Relaxed point defects in Be2GeSiN4 (I-4)

Each is one defect in a periodic cell, named by the atoms that it adds and removes. Nearby atoms may have rearranged, and its site needn't be the most stable one. Unless it was free, the lattice is the bulk crystal's, which may come from another functional.

Tl in place of one Ge atom (Be24Ge11N48Si12Tl, charge -1), loosely relaxed in r2SCAN:
96
Lattice="-6.1724 -6.1724 -4.1331 6.1724 -6.1724 -4.1331 4.115 -4.115 8.2662" pbc="T T T"
Be 0.007 -12.338 -8.258
Be 0.036 -10.274 -6.228
N 1.217 -11.131 -5.357
N -1.09 -9.297 -5.215
N 3.06 -9.262 -5.226
Be 2.075 -10.27 -4.174
Be 2.078 -14.416 -4.095
Tl 0.002 -12.343 -4.137
Ge -0.003 -8.246 -4.139
Ge 4.122 -8.221 -4.133
Be 2.045 -6.194 -4.136
N 3.048 -11.266 -3.062
N 5.17 -9.351 -3.092
N 1.048 -9.326 -3.058
N -1.056 -7.151 -3.063
N 3.009 -7.155 -3.09
N -5.172 -7.123 -3.06
N -3.003 -5.206 -3.103
N 1.053 -5.205 -3.057
N 5.169 -5.215 -3.054
Si 4.105 -10.292 -2.079
Be -2.064 -8.22 -2.057
Be 2.046 -8.245 -2.075
Be 6.139 -8.244 -2.09
Si 0 -6.181 -2.07
Si 4.09 -6.21 -2.089
Si -4.088 -6.138 -2.092
Be -2.045 -4.111 -2.079
Be 2.062 -4.121 -2.069
Be 2.069 -12.383 -2.045
Si -0.035 -10.266 -2.047
N 4.956 -7.388 -1.219
N 0.949 -11.352 -1.077
N 5.09 -11.333 -1.083
N 3.111 -9.262 -1.083
N -3.145 -7.221 -1.081
N 0.973 -7.231 -1.073
N -0.969 -5.121 -1.083
N 3.144 -5.12 -1.086
N 0.974 -3.119 -1.082
N 3.178 -13.347 -1.042
N -0.964 -9.183 -1.032
Be 4.129 -12.337 -0.003
Ge -2.046 -10.287 0.002
Ge 2.038 -10.305 -0.002
Ge 6.175 -10.274 -0.002
Be 4.096 -8.253 -0.038
Be -0.001 -8.214 0.019
Ge -2.062 -6.172 0
Ge 2.066 -6.17 0
Be -0.001 -4.125 -0.012
Be 4.093 -4.099 0.034
Ge 2.044 -2.043 -0.001
N 5.129 -13.281 1.043
N 1 -13.325 1.071
N 3.112 -11.377 1.075
N 7.235 -11.359 1.079
N -3.084 -9.222 1.095
N 1.001 -9.2 1.082
N 5.117 -9.201 1.081
N 3.122 -7.26 1.07
N -0.995 -7.245 1.091
N 1.005 -5.082 1.076
N 3.089 -3.112 1.081
N 7.382 -7.389 1.217
N 4.956 -4.959 1.217
Si 2.058 -12.355 2.063
Si 6.18 -12.337 2.06
Be 0.008 -10.287 2.069
Be 4.115 -10.288 2.057
Be 8.24 -10.289 2.077
Si 6.203 -8.256 2.088
Si -2.046 -8.23 2.079
Si 2.067 -8.226 2.061
Be 0.005 -6.161 2.067
Be 4.098 -6.139 2.089
Si 2.053 -4.101 2.075
N 1.089 -11.29 3.049
N 5.187 -11.294 3.046
N 3.04 -9.291 3.044
N 1.096 -7.163 3.05
N -1.067 -9.288 3.062
N 7.138 -9.335 3.098
N 5.207 -7.182 3.056
N 2.998 -5.163 3.09
N 1.082 -3.043 3.058
Be 2.075 -10.289 4.112
Ge 0.02 -8.223 4.134
Ge 4.117 -8.23 4.129
Ge 8.236 -8.244 4.132
Be 2.054 -6.159 4.141
Be 6.172 -6.182 4.125
N 3.062 -7.14 5.206
N 5.186 -5.209 5.207
Si 4.122 -6.172 6.197
N 3.161 -5.11 7.193

Tl in place of one Ge atom (Be24Ge11N48Si12Tl, charge +1, atomic moments summing to 1.5 μB), loosely relaxed in r2SCAN:
96
Lattice="-6.1724 -6.1724 -4.1331 6.1724 -6.1724 -4.1331 4.115 -4.115 8.2662" pbc="T T T"
Be 0.001 -10.265 -6.245
N 1.225 -11.136 -5.379
N -1.083 -9.304 -5.213
N 3.041 -9.287 -5.238
Be 2.073 -10.272 -4.125
Ge -0.006 -8.236 -4.136
Ge 4.118 -8.236 -4.145
Be 2.035 -6.191 -4.134
N 3.045 -11.265 -3.06
N 5.168 -9.353 -3.098
N 1.046 -9.33 -3.058
N -1.058 -7.15 -3.06
N 3.017 -7.168 -3.092
N -5.171 -7.139 -3.071
N -3.01 -5.198 -3.106
N 1.06 -5.208 -3.057
N 5.176 -5.214 -3.06
N 1.218 -13.56 -2.899
N -1.202 -11.131 -2.883
Si 4.115 -10.295 -2.076
Be 6.166 -8.263 -2.122
Be -2.059 -8.219 -2.062
Be 2.043 -8.236 -2.07
Si -4.065 -6.173 -2.131
Si 0.003 -6.182 -2.068
Si 4.074 -6.188 -2.116
Be -2.041 -4.12 -2.084
Be 2.06 -4.12 -2.071
Be 2.08 -12.338 -2.023
Si -0.013 -10.24 -2.007
N 4.977 -7.394 -1.246
N 0.966 -11.342 -1.066
N 5.09 -11.339 -1.078
N 3.126 -9.242 -1.092
N -3.153 -7.219 -1.076
N 0.976 -7.234 -1.072
N -0.972 -5.121 -1.086
N 3.158 -5.126 -1.079
N 0.976 -3.125 -1.085
N 3.162 -13.347 -1.049
N -0.978 -9.179 -1.026
Be 4.119 -12.331 -0.002
Ge -2.055 -10.283 0.011
Ge 2.053 -10.288 0.015
Ge 6.176 -10.283 -0.003
Be 0.004 -8.209 0.024
Be 4.1 -8.247 0.002
Ge -2.054 -6.17 -0.002
Ge 2.063 -6.174 0
Tl 6.145 -6.148 -0.006
Be 0.006 -4.131 -0.02
Be 4.093 -4.095 0.01
Ge 2.056 -2.056 -0.017
N 5.126 -13.298 1.043
N 0.999 -13.321 1.075
N 3.121 -11.376 1.076
N 7.232 -11.365 1.078
N -3.112 -9.209 1.102
N 1.003 -9.193 1.084
N 5.121 -9.193 1.074
N 3.133 -7.253 1.074
N -0.999 -7.245 1.087
N 1.004 -5.085 1.072
N 3.101 -3.121 1.087
Si 2.06 -12.351 2.064
Si 6.17 -12.335 2.057
Be 0.007 -10.286 2.066
Be 4.111 -10.289 2.066
Be 8.233 -10.299 2.078
Si 6.166 -8.274 2.121
Si -2.045 -8.225 2.075
Si 2.07 -8.224 2.065
Be 0.008 -6.162 2.066
Be 4.085 -6.158 2.118
Si 2.051 -4.11 2.069
N 1.094 -11.288 3.049
N 3.043 -9.289 3.047
N 1.097 -7.159 3.048
N 5.191 -11.292 3.05
N -1.078 -9.291 3.057
N 7.149 -9.326 3.09
N 5.204 -7.173 3.065
N 3.002 -5.159 3.09
N 1.079 -3.044 3.054
Be -2.051 -10.288 4.128
Be 2.078 -10.292 4.106
Ge 0.019 -8.225 4.112
Ge 4.113 -8.235 4.14
Ge 8.231 -8.236 4.143
Be 2.053 -6.167 4.144
Be 6.173 -6.175 4.142
Be 2.072 -2.071 4.12
N 3.058 -7.14 5.206
N 5.179 -5.2 5.212
Si 4.121 -6.177 6.196
N 3.149 -5.118 7.188

Tl in place of one Ge atom (Be24Ge11N48Si12Tl, charge +3), loosely relaxed in r2SCAN:
96
Lattice="-6.1724 -6.1724 -4.1331 6.1724 -6.1724 -4.1331 4.115 -4.115 8.2662" pbc="T T T"
Be -0.132 -10.248 -6.321
N 0.454 -11.844 -5.76
N -1.096 -9.309 -5.224
N 3.002 -9.307 -5.146
Be -2.087 -10.235 -4.1
Ge -0.029 -8.229 -4.133
Ge 4.164 -8.217 -4.127
Be -2.053 -6.197 -4.145
Be 2.037 -6.201 -4.105
Be 2.25 -10.034 -3.848
Tl -0.008 -12.331 -3.599
N -5.115 -7.22 -3.289
N 5.117 -5.129 -3.274
N 1.057 -5.228 -3.059
N 3.06 -11.216 -3.022
N 1.036 -9.298 -3.027
N 5.205 -9.294 -3.026
N -1.079 -7.153 -3.044
N 3.113 -7.161 -3.001
N -3.099 -5.213 -3.023
N -1.274 -11.017 -2.854
Be 6.326 -8.277 -2.187
Si -4.091 -6.344 -2.207
Si 4.099 -6.01 -2.195
Be -2.073 -8.221 -2.052
Si -0.008 -6.179 -2.057
Be 2.038 -4.131 -2.119
Be 2.143 -12.34 -1.995
Si 4.167 -10.27 -2.016
Si -0.049 -10.165 -1.956
Be 2.084 -8.174 -1.999
Be -2.063 -4.14 -2.047
N 5.728 -6.692 -1.624
N 3.199 -13.298 -1.075
N 0.952 -11.315 -1.077
N 5.114 -11.348 -1.056
N 0.983 -7.222 -1.065
N -0.982 -5.114 -1.07
N 3.19 -5.116 -1.058
N 0.972 -3.183 -1.139
N 3.183 -9.196 -1.027
N -1.003 -9.133 -0.982
N -3.199 -7.211 -1.035
Ge 1.999 -14.327 -0.129
Ge 2.113 -2.141 -0.144
Be 4.14 -12.339 0.012
Ge 2.04 -10.292 0.022
Ge 6.198 -10.295 0.007
Be -0.01 -8.179 0.045
Ge 2.071 -6.171 0.001
Ge -2.069 -6.149 0.005
Be 0.023 -4.14 -0.012
Be 3.917 -8.452 0.276
N 0.994 -13.314 1.049
N 5.109 -13.357 1.121
N 3.136 -11.376 1.06
N 7.213 -11.391 1.104
N -3.102 -9.228 1.112
N 0.998 -9.186 1.08
N 5.122 -9.206 1.077
N 3.125 -7.253 1.106
N -1.007 -7.215 1.086
N 1.019 -5.086 1.074
N 3.092 -3.108 1.08
N 7.43 -7.475 1.272
Si 2.071 -12.35 2.027
Be 0.007 -10.291 2.05
Si 6.155 -12.357 2.096
Be 4.091 -10.326 2.101
Be 8.229 -10.317 2.072
Si 6.177 -8.327 2.144
Si -2.045 -8.218 2.057
Si 2.029 -8.232 2.104
Be 0.006 -6.165 2.07
Si 2.063 -4.108 2.072
Be 4.028 -6.132 2.178
N 1.122 -11.29 3.007
N -1.063 -9.284 3.021
N 5.186 -11.299 3.079
N 7.116 -9.382 3.103
N 3.018 -9.303 3.063
N 1.07 -7.169 3.078
N 5.202 -7.192 3.064
N 2.981 -5.161 3.118
N 1.094 -3.039 3.062
Be -2.048 -10.29 3.986
Ge 4.099 -8.25 4.145
Ge -0.015 -8.24 4.136
Be 6.154 -6.17 4.144
Be 2.03 -6.18 4.163
Ge 4.109 -4.114 4.168
Be 2.09 -2.111 4.178
N 3.028 -7.172 5.212
N 5.177 -5.221 5.205
Si 4.114 -6.209 6.169
N 3.143 -5.142 7.15

Tl in place of one Ge atom (Be24Ge11N48Si12Tl, atomic moments summing to 0.8 μB), loosely relaxed in r2SCAN:
96
Lattice="-6.1724 -6.1724 -4.1331 6.1724 -6.1724 -4.1331 4.115 -4.115 8.2662" pbc="T T T"
Be 0.012 -10.26 -6.249
N 1.198 -11.133 -5.386
N -1.088 -9.297 -5.22
N 3.039 -9.286 -5.24
Be -2.08 -10.262 -4.112
Be 2.061 -10.276 -4.146
Ge -0.008 -8.239 -4.142
Ge 4.115 -8.236 -4.148
Be 2.041 -6.193 -4.138
N 3.037 -11.272 -3.068
N 5.165 -9.356 -3.1
N 1.045 -9.328 -3.063
N -1.061 -7.151 -3.065
N 3.021 -7.17 -3.088
N -5.177 -7.138 -3.072
N -3.016 -5.201 -3.105
N 1.056 -5.21 -3.06
N 5.175 -5.214 -3.067
N -1.21 -11.118 -2.917
Si 4.106 -10.303 -2.084
Be 6.161 -8.262 -2.112
Be -2.067 -8.22 -2.062
Be 2.043 -8.241 -2.076
Si -4.083 -6.166 -2.119
Si 0 -6.183 -2.072
Si 4.083 -6.185 -2.112
Be -2.044 -4.121 -2.088
Be 2.061 -4.122 -2.076
Be 2.071 -12.376 -2.038
Si -0.03 -10.253 -2.031
N 4.972 -7.396 -1.248
N 3.169 -13.354 -1.052
N 0.959 -11.348 -1.081
N 5.087 -11.341 -1.087
N 3.123 -9.248 -1.097
N -3.159 -7.222 -1.079
N 0.974 -7.234 -1.077
N -0.974 -5.124 -1.087
N 3.153 -5.124 -1.084
N 0.974 -3.126 -1.088
N -0.974 -9.181 -1.032
Be 4.122 -12.34 -0.01
Ge -2.047 -10.29 0.006
Ge 2.045 -10.298 -0.001
Ge 6.172 -10.285 -0.008
Be 4.104 -8.253 -0.009
Be -0.002 -8.215 0.016
Ge -2.062 -6.177 -0.005
Ge 2.065 -6.174 -0.006
Tl 6.172 -6.173 0.012
Be 0.002 -4.132 -0.02
Ge 2.049 -2.052 -0.016
N 5.125 -13.288 1.033
N 0.999 -13.324 1.068
N 3.116 -11.376 1.068
N 7.234 -11.368 1.072
N -3.092 -9.227 1.093
N 1.003 -9.198 1.076
N 5.117 -9.204 1.074
N 3.13 -7.258 1.066
N -0.999 -7.248 1.083
N 1.004 -5.087 1.068
N 3.089 -3.115 1.079
N 7.374 -7.408 1.217
Si 2.058 -12.353 2.056
Si 6.17 -12.336 2.051
Be 0.008 -10.29 2.061
Be 4.113 -10.292 2.057
Be 8.236 -10.299 2.072
Si 6.193 -8.273 2.101
Si -2.047 -8.235 2.071
Si 2.069 -8.228 2.057
Be 0.003 -6.167 2.059
Be 4.099 -6.148 2.096
Si 2.052 -4.109 2.066
N 1.09 -11.29 3.043
N 5.19 -11.295 3.047
N 3.039 -9.292 3.042
N 1.097 -7.164 3.042
N -1.073 -9.295 3.055
N 7.142 -9.343 3.097
N 5.207 -7.18 3.053
N 3.004 -5.163 3.083
N 1.079 -3.051 3.053
Be -2.053 -10.289 4.126
Be 2.073 -10.292 4.106
Ge 0.015 -8.225 4.112
Ge 4.119 -8.236 4.127
Ge 8.231 -8.243 4.13
Be 2.056 -6.166 4.134
Be 6.174 -6.181 4.127
Be 2.074 -2.086 4.16
N 3.06 -7.146 5.2
N 5.185 -5.212 5.204
Si 4.122 -6.18 6.189
N 3.153 -5.123 7.185

Tl in place of one Ge atom (Be24Ge11N48Si12Tl, charge +2, atomic moments summing to 2.3 μB), relaxed in r2SCAN:
96
Lattice="-6.1724 -6.1724 -4.1331 6.1724 -6.1724 -4.1331 4.115 -4.115 8.2662" pbc="T T T"
Be -0.014 -10.262 -6.241
N 1.229 -11.117 -5.368
N -1.086 -9.299 -5.217
N 3.049 -9.282 -5.236
Ge -4.117 -8.224 -4.154
Tl 0.003 -12.346 -4.144
Be 2.083 -10.258 -4.122
Ge -0.009 -8.231 -4.139
Ge 4.119 -8.227 -4.146
Be 2.028 -6.189 -4.134
N 3.047 -11.261 -3.06
N 1.045 -9.328 -3.064
N 5.165 -9.337 -3.081
N 3.017 -7.168 -3.088
N -5.167 -7.137 -3.059
N -1.059 -7.147 -3.059
N -3.01 -5.19 -3.099
N 1.059 -5.207 -3.059
N 5.174 -5.216 -3.054
Si 4.112 -10.294 -2.066
Be 6.189 -8.253 -2.107
Be -2.057 -8.214 -2.064
Be 2.04 -8.234 -2.066
Si -4.054 -6.17 -2.127
Si 0.002 -6.177 -2.067
Si 4.057 -6.175 -2.119
Be -2.036 -4.114 -2.081
Be 2.053 -4.115 -2.075
Be 2.082 -12.33 -2.027
Si 0.001 -10.23 -2.009
N 4.946 -7.402 -1.231
N 3.16 -13.351 -1.052
N 0.963 -11.342 -1.076
N 5.089 -11.341 -1.077
N 3.118 -9.243 -1.089
N -3.151 -7.218 -1.072
N 0.973 -7.234 -1.073
N -0.971 -5.114 -1.08
N 3.149 -5.123 -1.077
N 0.976 -3.123 -1.081
N -0.984 -9.187 -1.04
Be 4.112 -12.325 -0.001
Ge -2.048 -10.289 0.015
Ge 2.048 -10.291 0.019
Ge 6.177 -10.287 -0.003
Be -4.084 -8.252 -0.011
Be 4.085 -8.26 0.016
Be 0.007 -8.208 0.024
Ge -2.049 -6.167 0.001
Ge 2.056 -6.175 0.002
Be 0.013 -4.124 -0.014
Be 4.084 -4.089 -0.021
N 5.128 -13.302 1.048
N 0.996 -13.321 1.072
N 3.119 -11.377 1.074
N 7.238 -11.368 1.073
N -3.105 -9.217 1.1
N 0.997 -9.196 1.082
N 5.121 -9.198 1.072
N 3.125 -7.258 1.075
N -0.998 -7.249 1.085
N 1.002 -5.083 1.074
N 3.106 -3.118 1.086
N 7.395 -7.396 1.232
N 4.945 -4.949 1.231
Si 2.053 -12.349 2.06
Si 6.174 -12.334 2.059
Be 0.005 -10.287 2.066
Be 4.109 -10.292 2.066
Be 8.238 -10.3 2.078
Si 6.167 -8.286 2.122
Si -2.043 -8.228 2.074
Si 2.063 -8.23 2.066
Be 0.008 -6.165 2.066
Be 4.088 -6.194 2.105
Si 2.053 -4.111 2.062
N 1.093 -11.286 3.05
N 5.193 -11.291 3.049
N 3.04 -9.291 3.047
N 1.096 -7.159 3.048
N -1.078 -9.293 3.061
N 7.155 -9.331 3.089
N 5.207 -7.178 3.058
N 3.017 -5.159 3.076
N 1.086 -3.046 3.057
Be -2.053 -10.285 4.13
Be 2.079 -10.295 4.107
Ge 0.018 -8.225 4.113
Ge 4.112 -8.238 4.139
Ge 8.228 -8.236 4.143
Be 2.057 -6.18 4.141
Be 6.172 -6.179 4.137
N 3.061 -7.139 5.204
N 5.184 -5.203 5.21
Si 4.123 -6.177 6.195
N 3.154 -5.116 7.19
